Relaxed surfaces of ZnTiO3 (R-3)

Miller indices refer to the conventional cell with roughly a = 5.1 Å, c = 13.9 Å. A slab's termination, or an adsorbate's site, needn't be the most stable one. Unless it was free, the lattice is the bulk crystal's, which may come from another functional.

A (0001) slab with C added as an adsorbate (CO12Ti4Zn4), relaxed in RPBE with the first 11 atoms held:
21
Lattice="5.1635 0 0 -2.5817 4.4717 0 0 0 23.3934" pbc="T T F"
Zn 0 0 6.699
O 1.889 0.036 6.956
O 4.187 1.618 6.956
O 1.669 2.818 6.956
Ti 0 2.981 7.773
Ti 2.582 1.491 8.309
O 0.889 1.632 9.172
O -1.613 2.886 9.172
O 0.724 4.425 9.172
Zn 0 0 10.096
Zn 0 2.981 10.797
O 1.575 0.122 11.651
O 4.233 1.362 11.698
O 1.873 3.075 11.795
Ti 2.424 1.445 12.622
Ti 4.989 0.168 13.05
O 3.407 0.239 13.924
O 0.909 1.448 13.861
Zn -0.68 3.08 14.236
C 2.27 0.63 17.967
O 2.271 1.718 18.306

A (0001) slab with C added as an adsorbate (CO12Ti4Zn4), relaxed in RPBE with the first 11 atoms held:
21
Lattice="5.1635 0 0 -2.5817 4.4717 0 0 0 23.3934" pbc="T T F"
Zn 0 0 6.699
O 1.889 0.036 6.956
O 4.187 1.618 6.956
O 1.669 2.818 6.956
Ti 0 2.981 7.773
Ti 2.582 1.491 8.309
O 0.889 1.632 9.172
O -1.613 2.886 9.172
O 0.724 4.425 9.172
Zn 0 0 10.096
Zn 0 2.981 10.797
O 4.318 1.274 11.688
O 1.827 2.92 11.695
O 1.543 0.053 11.769
Ti 2.698 1.38 12.57
Ti 2.459 4.229 13.018
O 3.425 0.067 13.853
O 3.135 2.76 13.895
C 0.936 0.849 14.964
Zn -0.504 3.616 15.28
O 0.619 1.769 15.693
